Relaxed structures from a DFT study of the etch step SF6(g) → 3 F (each on 1 Pt) + SF3 (near the surface, with no covalent bond to it), where the SF3 is held as a cation (SF6 breaking its S-F bond) on bare Pt(111)

They can include metastable forms and reference structures, such as a clean host or a free molecule. Learned potentials proposed many of the starting structures, and made any amorphous part.

A slab (F6Pt64S), relaxed in r2SCAN+rVV10 with the first 32 atoms held:
71
Lattice="11.1024 0 0 -5.5512 9.615 0 0 0 25" pbc="T T F"
Pt 0 1.603 6
Pt 2.776 1.603 6
Pt 5.551 1.603 6
Pt 8.327 1.603 6
Pt -1.388 4.006 6
Pt 1.388 4.006 6
Pt 4.163 4.006 6
Pt 6.939 4.006 6
Pt -2.776 6.41 6
Pt 0 6.41 6
Pt 2.776 6.41 6
Pt 5.551 6.41 6
Pt -4.163 8.814 6
Pt -1.388 8.814 6
Pt 1.388 8.814 6
Pt 4.163 8.814 6
Pt 1.388 0.801 8.266
Pt 4.163 0.801 8.266
Pt 6.939 0.801 8.266
Pt 9.715 0.801 8.266
Pt 0 3.205 8.266
Pt 2.776 3.205 8.266
Pt 5.551 3.205 8.266
Pt 8.327 3.205 8.266
Pt -1.388 5.609 8.266
Pt 1.388 5.609 8.266
Pt 4.163 5.609 8.266
Pt 6.939 5.609 8.266
Pt -2.776 8.012 8.266
Pt 0 8.012 8.266
Pt 2.776 8.012 8.266
Pt 5.551 8.012 8.266
Pt 0 0 10.509
Pt 2.776 0.002 10.508
Pt 5.553 0.001 10.509
Pt 8.328 0.001 10.51
Pt -1.387 2.404 10.511
Pt 1.389 2.404 10.51
Pt 4.164 2.404 10.511
Pt 6.939 2.403 10.511
Pt -2.775 4.807 10.509
Pt 0 4.807 10.509
Pt 2.777 4.808 10.51
Pt 5.552 4.807 10.51
Pt -4.163 7.212 10.508
Pt -1.387 7.212 10.507
Pt 1.389 7.212 10.509
Pt 4.164 7.212 10.51
Pt 0.002 1.602 12.791
Pt 2.778 1.604 12.794
Pt 5.551 1.602 12.793
Pt 8.328 1.603 12.79
Pt -1.386 4.005 12.791
Pt 1.39 4.006 12.79
Pt 4.164 4.008 12.79
Pt 6.939 4.006 12.79
Pt -2.774 6.409 12.784
Pt 0.003 6.408 12.786
Pt 2.778 6.411 12.791
Pt 5.552 6.411 12.79
Pt -4.162 8.815 12.787
Pt -1.387 8.814 12.783
Pt 1.389 8.814 12.791
Pt 4.166 8.814 12.791
F -1.233 7.099 15.926
F -3.423 7.515 15.871
F -1.967 9.201 15.961
S -2.236 7.914 16.831
F -2.503 6.627 17.693
F -3.238 8.729 17.728
F -1.052 8.312 17.787
